Relaxed structures from a DFT study of the (101)[010] symmetric tilt grain boundary in θ-CuAl2

They can include metastable forms and reference structures, such as a clean host or a free molecule. Learned potentials proposed many of the starting structures, and made any amorphous part.

One form of the boundary (CuAl2), relaxed in r2SCAN:
{"group": "C222_1", "cell": {"a": 6.001, "b": 7.685, "c": 30.235}, "sites": [["Al", "8c", 0.1236, 0.2769, 0.3054], ["Al", "8c", 0.1285, 0.4998, 0.5504], ["Al", "8c", 0.1287, 0.1098, 0.5731], ["Al", "8c", 0.129, 0.1076, 0.6755], ["Al", "8c", 0.1875, 0.304, 0.8875], ["Al", "8c", 0.1907, 0.3048, 0.9888], ["Al", "8c", 0.1909, 0.0832, 0.135], ["Al", "8c", 0.2119, 0.0633, 0.2373], ["Cu", "4a", 0.0302, 0, 0], ["Cu", "4b", 0, 0.2095, 0.75], ["Cu", "8c", 0.0308, 0.1951, 0.0622], ["Cu", "8c", 0.0326, 0.3915, 0.1241], ["Cu", "8c", 0.0338, 0.4136, 0.8127]]}

One form of the boundary (CuAl2), relaxed in r2SCAN:
{"group": "P2_1/m", "cell": {"a": 4.875, "b": 26.559, "c": 4.875, "beta": 104.02}, "sites": [["Al", "2e", 0.2935, 0.75, 0.0415], ["Al", "2e", 0.3074, 0.25, 0.3335], ["Al", "4f", 0.0608, 0.5929, 0.2582], ["Al", "4f", 0.0624, 0.0225, 0.2569], ["Al", "4f", 0.1632, 0.6909, 0.5252], ["Al", "4f", 0.3282, 0.1181, 0.3494], ["Al", "4f", 0.444, 0.1609, 0.8571], ["Al", "4f", 0.453, 0.0478, 0.8674], ["Cu", "2e", 0.1867, 0.25, 0.7997], ["Cu", "4f", 0.0015, 0.6764, 0.9872], ["Cu", "4f", 0.2068, 0.6064, 0.7929], ["Cu", "4f", 0.4015, 0.5354, 0.5977]]}

One form of the boundary (CuAl2), relaxed in r2SCAN:
{"group": "P2_1", "cell": {"a": 4.875, "b": 30.189, "c": 4.875, "beta": 104.02}, "sites": [["Al", "2a", 0.0585, 0.4376, 0.4279], ["Al", "2a", 0.059, 0.1003, 0.085], ["Al", "2a", 0.0612, 0.539, 0.4268], ["Al", "2a", 0.0629, 0.9998, 0.086], ["Al", "2a", 0.1604, 0.3527, 0.6949], ["Al", "2a", 0.1676, 0.1825, 0.3496], ["Al", "2a", 0.2253, 0.2513, 0.7372], ["Al", "2a", 0.2825, 0.2927, 0.238], ["Al", "2a", 0.3225, 0.8131, 0.1761], ["Al", "2a", 0.3236, 0.6236, 0.5189], ["Al", "2a", 0.3302, 0.7244, 0.5082], ["Al", "2a", 0.3309, 0.9148, 0.1831], ["Al", "2a", 0.4462, 0.6661, 0.0355], ["Al", "2a", 0.4515, 0.5614, 0.0378], ["Al", "2a", 0.4542, 0.8751, 0.6955], ["Al", "2a", 0.4547, 0.9772, 0.6969], ["Cu", "2a", 0.007, 0.3643, 0.16], ["Cu", "2a", 0.0188, 0.1754, 0.8223], ["Cu", "2a", 0.1513, 0.739, 0.9621], ["Cu", "2a", 0.184, 0.8, 0.6304], ["Cu", "2a", 0.2041, 0.4263, 0.9634], ["Cu", "2a", 0.2106, 0.1124, 0.6271], ["Cu", "2a", 0.4016, 0.4882, 0.7679], ["Cu", "2a", 0.4037, 0.0506, 0.4268]]}

The boundary's supercell (116 Al and 58 Cu atoms), relaxed in r2SCAN:
174
Lattice="9.0021 3.8423 0 -6.0014 7.6847 0 0 0 27.106" pbc="T T T"
Al -1.634 3.438 0.118
Al 4.37 3.436 0.119
Al -4.629 7.271 0.124
Al 1.367 7.275 0.121
Al 0.266 1.92 1.313
Al -2.718 5.765 1.329
Al 3.269 5.766 1.31
Al 0.272 9.604 1.324
Cu 2.328 3.424 1.656
Cu -0.678 7.262 1.658
Cu 5.326 7.271 1.659
Cu 2.325 11.099 1.669
Al 0.279 4.928 2
Al 6.281 4.914 1.989
Al -2.722 8.75 1.983
Al 3.274 8.759 2.004
Al -1.594 3.406 3.141
Al 4.405 3.403 3.153
Al -4.601 7.25 3.174
Al 1.404 7.252 3.169
Cu -0.69 1.091 3.536
Cu 2.31 4.931 3.544
Cu -0.693 8.759 3.541
Cu -3.699 4.931 3.55
Al 1.351 2.564 3.821
Al 4.37 6.39 3.809
Al -1.636 6.392 3.862
Al 1.35 10.228 3.865
Al -2.726 8.769 5.032
Al 6.318 4.933 5.064
Al 0.308 4.977 5.116
Al 3.321 8.804 5.12
Cu -0.679 2.587 5.547
Cu 5.309 2.56 5.526
Cu -3.618 6.433 5.548
Al 0.33 0.199 5.586
Al 3.444 4.134 5.574
Al -2.508 4.217 5.568
Cu 2.33 6.435 5.554
Al 0.338 7.914 5.591
Cu 1.496 10.146 6.546
Al 1.47 2.544 6.592
Al 4.494 6.431 6.587
Al 5.664 4.034 7.533
Al -3.307 7.86 7.517
Cu 3.648 2.577 7.593
Al -0.541 4.213 7.563
Cu 0.583 6.407 7.55
Cu 6.654 6.414 7.587
Al 2.475 8.009 7.57
Cu 3.676 10.267 7.598
Al -3.327 4.968 8.032
Al -0.315 8.779 8.035
Al -0.336 1.067 8.066
Al 2.664 4.952 8.078
Al 1.615 2.51 9.327
Al -1.38 6.388 9.257
Al 4.63 6.375 9.33
Al 1.627 10.216 9.267
Cu 0.662 4.904 9.578
Cu 6.671 4.903 9.595
Cu -2.323 8.749 9.577
Cu 3.677 8.75 9.588
Al -1.425 3.371 9.997
Al 4.586 3.391 9.959
Al -4.411 7.234 9.953
Al 1.579 7.218 9.974
Al -0.29 1.047 11.14
Al -3.293 4.902 11.123
Al 2.705 4.893 11.129
Al -0.292 8.741 11.122
Cu 0.664 3.401 11.474
Cu 6.67 3.391 11.471
Cu -2.334 7.241 11.464
Cu 3.656 7.247 11.474
Al 2.73 1.894 11.822
Al -0.295 5.743 11.791
Al 5.729 5.739 11.821
Al 2.72 9.586 11.807
Al -1.366 3.402 13.016
Al 4.635 3.405 13.009
Al -4.37 7.249 13.012
Al 1.621 7.235 13.01
Cu 0.681 1.909 13.346
Cu -2.325 5.749 13.339
Cu 3.676 5.748 13.334
Cu 0.679 9.587 13.34
Al 1.634 4.252 13.674
Al 7.629 4.256 13.677
Al -1.369 8.091 13.672
Al 4.634 8.089 13.671
Al 2.729 1.923 14.877
Al -0.268 5.761 14.863
Al 5.719 5.762 14.882
Al 2.735 9.607 14.866
Cu 0.676 0.428 15.222
Cu -2.325 4.256 15.212
Cu 3.679 4.265 15.211
Cu 0.673 8.103 15.209
Al 5.723 2.777 15.536
Al -3.281 6.613 15.542
Al -0.273 2.768 15.557
Al 2.721 6.599 15.553
Al 1.596 4.275 16.722
Al 7.602 4.277 16.727
Al -1.404 8.125 16.706
Al 4.595 8.121 16.694
Cu 3.694 2.768 17.094
Cu 0.69 6.596 17.097
Cu 6.699 6.596 17.103
Cu 3.69 10.436 17.089
Al 1.651 1.299 17.418
Al -1.369 5.137 17.362
Al 4.636 5.135 17.415
Al 1.65 8.963 17.374
Al 5.727 2.758 18.585
Al -3.317 6.594 18.617
Al -0.32 2.723 18.673
Al 2.693 6.55 18.669
Al 2.663 3.613 19.144
Cu 0.671 5.092 19.107
Cu 6.618 5.094 19.101
Al 5.509 7.31 19.121
Al -0.443 7.393 19.127
Cu 3.68 8.94 19.1
Cu -2.309 8.967 19.079
Al 2.67 11.328 19.139
Cu 1.505 1.381 20.099
Al -1.494 5.096 20.14
Al 1.531 8.983 20.145
Al 0.525 3.518 21.123
Al 6.308 3.667 21.07
Cu -3.654 5.113 21.14
Cu 2.418 5.12 21.103
Al 3.542 7.314 21.116
Al -2.664 7.493 21.086
Cu -0.647 8.95 21.146
Cu -0.675 1.26 21.151
Al 3.316 2.748 21.588
Al 0.337 6.575 21.631
Al 6.328 6.559 21.585
Al 3.337 10.46 21.619
Al 1.374 1.311 22.82
Al 4.381 5.139 22.81
Al -1.629 5.152 22.883
Al 1.386 9.017 22.88
Cu -0.676 2.777 23.141
Cu 5.323 2.778 23.13
Cu -3.67 6.624 23.148
Cu 2.339 6.623 23.131
Al 1.422 4.309 23.527
Al 7.412 4.293 23.506
Al -1.585 8.136 23.512
Al 4.426 8.156 23.55
Al 3.293 2.786 24.675
Al 0.295 6.634 24.682
Al 6.294 6.625 24.676
Al 3.291 10.48 24.693
Cu -0.656 4.28 25.027
Cu 5.335 4.286 25.017
Cu -3.669 8.136 25.024
Cu 2.337 8.126 25.027
Al 3.296 5.784 25.344
Al 0.28 1.941 25.36
Al -2.728 5.788 25.374
Al 0.27 9.633 25.375
Al 1.38 4.292 26.563
Al 7.37 4.278 26.565
Al -1.634 8.122 26.562
Al 4.366 8.125 26.569
Cu 2.322 1.94 26.893
Cu -0.675 5.779 26.887
Cu 5.326 5.778 26.892
Cu 2.32 9.618 26.899

The cleaved cell (116 Al and 58 Cu atoms), relaxed in r2SCAN:
174
Lattice="9.0021 3.8423 0 -6.0014 7.6847 0 0 0 40.106" pbc="T T F"
Al 4.206 7.008 6.737
Cu 7.158 3.136 7.17
Al 5.174 4.534 7.213
Al 2.117 8.503 7.168
Al -0.632 4.467 7.313
Al -3.652 8.308 7.319
Cu 6.606 6.594 7.489
Cu 3.61 2.708 7.589
Cu 0.65 6.565 7.575
Cu 3.655 10.422 7.558
Al -0.341 1.207 7.914
Al -0.399 8.874 7.901
Al 2.617 4.977 7.959
Al -3.273 5.092 8.041
Al 1.612 2.62 9.139
Al -1.31 6.514 9.148
Al 4.682 6.399 9.319
Cu 6.656 4.888 9.405
Cu 3.675 8.728 9.426
Al 1.715 10.235 9.382
Cu 0.667 4.957 9.474
Cu -2.333 8.808 9.474
Al -1.357 3.384 9.791
Al 4.616 3.433 9.842
Al -4.361 7.248 9.827
Al 1.626 7.296 9.79
Al -0.307 1.056 11.004
Al -3.286 4.895 11.01
Al 2.687 4.921 11.026
Al -0.294 8.761 11.015
Cu -2.324 7.255 11.349
Cu 0.664 3.408 11.355
Cu 6.654 3.423 11.4
Cu 3.653 7.26 11.383
Al 2.707 1.919 11.685
Al 5.729 5.732 11.732
Al -0.288 5.762 11.679
Al 2.748 9.583 11.767
Al -1.371 3.396 12.875
Al 4.618 3.399 12.901
Al 1.617 7.234 12.904
Al -4.356 7.255 12.882
Cu 0.668 1.904 13.233
Cu -2.328 5.743 13.228
Cu 3.663 5.749 13.245
Cu 0.669 9.59 13.255
Al 1.632 4.242 13.563
Al 7.634 4.256 13.579
Al -1.374 8.09 13.563
Al 4.638 8.088 13.564
Al -0.276 5.745 14.738
Al 2.721 1.905 14.754
Al 5.715 5.741 14.775
Al 2.729 9.586 14.758
Cu 0.675 0.41 15.112
Cu -2.322 4.23 15.098
Cu 3.67 4.245 15.106
Cu 0.662 8.083 15.11
Al -3.293 6.584 15.436
Al -0.286 2.739 15.456
Al 5.708 2.752 15.451
Al 2.709 6.58 15.468
Al 1.594 4.246 16.622
Al 7.597 4.246 16.625
Al -1.416 8.092 16.602
Al 4.595 8.092 16.598
Cu 3.675 2.739 16.989
Cu 0.673 6.565 16.992
Cu 6.685 6.566 17.003
Cu 3.677 10.405 16.977
Al 1.637 1.271 17.309
Al -1.38 5.106 17.254
Al 4.624 5.1 17.314
Al 1.642 8.936 17.272
Al 5.701 2.717 18.48
Al -3.337 6.546 18.505
Al -0.334 2.672 18.562
Al 2.67 6.502 18.57
Al 2.627 3.552 19.046
Cu 0.649 5.048 19.002
Cu 6.603 5.052 19.002
Al 5.458 7.243 19.026
Al -0.475 7.34 19.025
Cu -2.334 8.917 18.965
Cu 3.656 8.902 19
Al 2.641 11.272 19.039
Cu 1.479 1.334 19.993
Al -1.524 5.043 20.029
Al 1.5 8.937 20.04
Al 0.485 3.461 21.021
Al 6.262 3.618 20.969
Cu -3.68 5.043 21.038
Cu 2.391 5.053 21.01
Al 3.495 7.261 21.019
Al -2.701 7.435 20.982
Cu -0.677 8.887 21.043
Cu -0.7 1.189 21.053
Al 3.294 2.686 21.49
Al 0.319 6.513 21.53
Al 6.308 6.497 21.487
Al 3.316 10.383 21.52
Al 1.348 1.233 22.717
Al 4.362 5.071 22.715
Al -1.643 5.078 22.777
Al 1.364 8.936 22.777
Cu -0.691 2.701 23.049
Cu 5.308 2.702 23.038
Cu 2.323 6.542 23.042
Cu -3.686 6.542 23.054
Al 1.403 4.232 23.422
Al 7.393 4.216 23.402
Al -1.602 8.058 23.399
Al 4.408 8.072 23.446
Al 3.282 2.714 24.565
Al 0.278 6.573 24.584
Al 6.283 6.553 24.578
Al 3.276 10.408 24.587
Cu -0.667 4.215 24.932
Cu 5.327 4.213 24.924
Cu -3.674 8.061 24.919
Cu 2.324 8.055 24.93
Al 0.282 1.876 25.265
Al -2.727 5.719 25.292
Al 3.294 5.718 25.265
Al 0.274 9.565 25.292
Al 1.381 4.218 26.45
Al 7.382 4.21 26.46
Al 4.373 8.046 26.463
Al -1.622 8.051 26.463
Cu 2.342 1.868 26.779
Cu -0.662 5.716 26.795
Cu 5.342 5.699 26.801
Cu 2.34 9.553 26.794
Al 4.399 3.349 27.131
Al -1.615 3.363 27.13
Al -4.615 7.201 27.138
Al 1.387 7.202 27.148
Al 0.283 1.869 28.289
Al -2.694 5.717 28.332
Al 3.31 5.721 28.345
Al 0.313 9.555 28.358
Cu 2.366 3.383 28.624
Cu 5.353 7.208 28.646
Cu -0.656 7.205 28.677
Cu 2.352 11.054 28.663
Al 0.33 4.868 29.007
Al 6.328 4.875 29.035
Al -2.673 8.721 28.998
Al 3.314 8.704 29.01
Al -1.601 3.357 30.188
Al 4.402 3.361 30.193
Al -4.592 7.196 30.162
Al 1.388 7.202 30.177
Cu -3.634 4.877 30.519
Cu -0.618 1.048 30.553
Cu 2.393 4.865 30.552
Cu -0.634 8.728 30.565
Al 1.372 2.528 30.711
Al -1.632 6.407 30.888
Al 4.406 6.422 30.884
Al 1.425 10.253 30.876
Al 0.333 4.961 31.982
Al -2.636 8.765 32.045
Al 6.397 4.955 32.061
Al 3.405 8.785 32.081
Cu 5.42 2.643 32.416
Cu -3.631 6.46 32.422
Cu 2.358 6.497 32.395
Cu -0.599 2.64 32.502
Al 0.666 0.469 32.675
Al -2.374 4.34 32.68
Al 3.795 4.451 32.715
Al 0.742 8.269 32.701
Al 1.723 2.923 33.369

The cleaved cell (116 Al and 58 Cu atoms), relaxed in r2SCAN:
174
Lattice="9.0021 3.8423 0 -6.0014 7.6847 0 0 0 40.106" pbc="T T F"
Al 2.058 2.976 7.2
Al -0.938 6.825 7.205
Al 5.062 6.823 7.202
Al 2.059 10.665 7.2
Cu 0.7 5.032 7.471
Cu 6.701 5.032 7.469
Cu -2.302 8.877 7.473
Cu 3.702 8.877 7.473
Al -1.28 3.489 7.858
Al 4.721 3.492 7.856
Al -4.279 7.335 7.858
Al 1.72 7.338 7.855
Al -0.265 1.131 9.015
Al -3.263 4.974 9.016
Al 2.735 4.975 9.014
Al -0.264 8.819 9.016
Cu 0.719 3.434 9.364
Cu 6.721 3.436 9.367
Cu -2.278 7.281 9.365
Cu 3.72 7.281 9.363
Al 2.736 1.913 9.702
Al -0.267 5.751 9.695
Al 5.734 5.751 9.697
Al 2.735 9.599 9.697
Al -1.334 3.406 10.883
Al 4.665 3.412 10.879
Al 1.667 7.249 10.884
Al -4.333 7.252 10.885
Cu 0.704 1.912 11.241
Cu -2.293 5.752 11.239
Cu 3.704 5.755 11.235
Cu 0.704 9.598 11.241
Al 1.673 4.256 11.545
Al 4.671 8.101 11.545
Al 7.666 4.265 11.553
Al -1.338 8.102 11.554
Al 2.749 1.914 12.743
Al -0.24 5.751 12.728
Al 2.758 9.596 12.731
Al 5.743 5.754 12.751
Cu 0.696 0.419 13.11
Cu -2.3 4.243 13.101
Cu 3.7 4.257 13.102
Cu 0.695 8.093 13.098
Al 5.73 2.757 13.43
Al -3.273 6.591 13.432
Al 2.73 6.585 13.447
Al -0.263 2.75 13.451
Al 1.611 4.26 14.603
Al 7.612 4.258 14.607
Al -1.394 8.104 14.58
Al 4.61 8.104 14.571
Cu 3.693 2.747 14.974
Cu 0.692 6.578 14.977
Cu 6.698 6.578 14.99
Cu 3.693 10.417 14.966
Al -1.361 5.118 15.249
Al 1.65 1.282 15.308
Al 4.635 5.114 15.306
Al 1.657 8.945 15.26
Al 5.719 2.728 16.469
Al -3.322 6.561 16.499
Al -0.322 2.687 16.56
Al 2.687 6.513 16.56
Al 2.654 3.581 17.035
Cu 0.662 5.063 16.99
Cu 6.613 5.063 16.986
Al 5.483 7.27 17.012
Al -0.455 7.363 17.012
Cu -2.319 8.937 16.96
Cu 3.67 8.917 16.982
Al 2.67 11.301 17.028
Cu 1.498 1.364 17.996
Al -1.509 5.063 18.022
Al 1.518 8.956 18.031
Cu -0.689 1.22 19.045
Al 0.499 3.485 19.014
Al 6.286 3.632 18.96
Cu -3.668 5.073 19.03
Cu 2.402 5.08 18.999
Al 3.513 7.283 19.006
Al -2.686 7.461 18.976
Cu -0.66 8.91 19.04
Al 3.307 2.712 19.476
Al 0.329 6.538 19.513
Al 6.315 6.524 19.477
Al 3.327 10.418 19.507
Al 1.351 1.269 20.713
Al 4.358 5.098 20.702
Al -1.651 5.11 20.769
Al 1.364 8.973 20.769
Cu -0.695 2.737 21.037
Cu 5.306 2.738 21.026
Cu -3.689 6.581 21.041
Cu 2.319 6.578 21.028
Al 1.395 4.265 21.418
Al 7.386 4.255 21.397
Al -1.612 8.097 21.4
Al 4.4 8.113 21.436
Al 3.275 2.748 22.564
Al 0.275 6.601 22.572
Al 6.274 6.59 22.567
Al 3.273 10.444 22.58
Cu -0.682 4.246 22.924
Cu 5.309 4.25 22.913
Cu -3.691 8.099 22.917
Cu 2.314 8.09 22.919
Al 3.27 5.749 23.249
Al 0.263 1.91 23.262
Al -2.75 5.75 23.277
Al 0.257 9.6 23.274
Al 1.357 4.26 24.455
Al 7.349 4.251 24.457
Al -1.654 8.092 24.453
Al 4.345 8.091 24.467
Cu 2.308 1.91 24.789
Cu -0.689 5.75 24.782
Cu 5.308 5.746 24.789
Cu 2.309 9.595 24.786
Al -1.649 3.4 25.123
Al 4.356 3.402 25.127
Al -4.639 7.235 25.127
Al 1.356 7.244 25.121
Al 0.269 1.915 26.327
Al -2.726 5.745 26.334
Al 3.267 5.758 26.329
Al 0.266 9.594 26.313
Cu 2.316 3.411 26.66
Cu -0.693 7.244 26.653
Cu 5.309 7.248 26.664
Cu 2.319 11.089 26.662
Al 0.272 4.913 27.013
Al 6.277 4.902 27.006
Al -2.725 8.75 26.997
Al 3.274 8.754 27.006
Al -1.614 3.393 28.13
Al 1.385 7.239 28.136
Al 4.38 3.405 28.16
Al -4.607 7.242 28.164
Cu -0.692 1.09 28.532
Cu -3.714 4.93 28.545
Cu 2.297 4.938 28.536
Cu -0.702 8.766 28.519
Al 1.354 2.567 28.883
Al -1.632 6.393 28.903
Al 4.372 6.39 28.886
Al 1.363 10.228 28.862
Al -2.701 8.77 30.122
Al 6.346 4.915 30.166
Al 0.313 4.962 30.198
Al 3.345 8.796 30.221
Cu -0.682 2.601 30.548
Cu 5.292 2.602 30.509
Al -2.573 4.14 30.533
Al 0.428 8.018 30.528
Al 0.393 0.226 30.556
Al 3.366 4.098 30.573
Cu -3.596 6.432 30.577
Cu 2.325 6.441 30.559
Cu 1.481 10.256 31.532
Al 1.331 2.537 31.819
Al 4.372 6.376 31.807
Cu 0.395 6.487 32.441
Cu 3.561 2.579 32.591
Cu 6.602 6.38 32.555
Cu 3.642 10.23 32.572
Al 5.576 4.004 32.672
Al -0.701 4.304 32.705
Al -3.437 7.921 32.651
Al 2.325 8.06 32.725
Al -0.543 8.788 32.839
Al -0.667 0.855 32.906
Al -3.559 4.843 32.881
Al 2.215 4.909 32.881
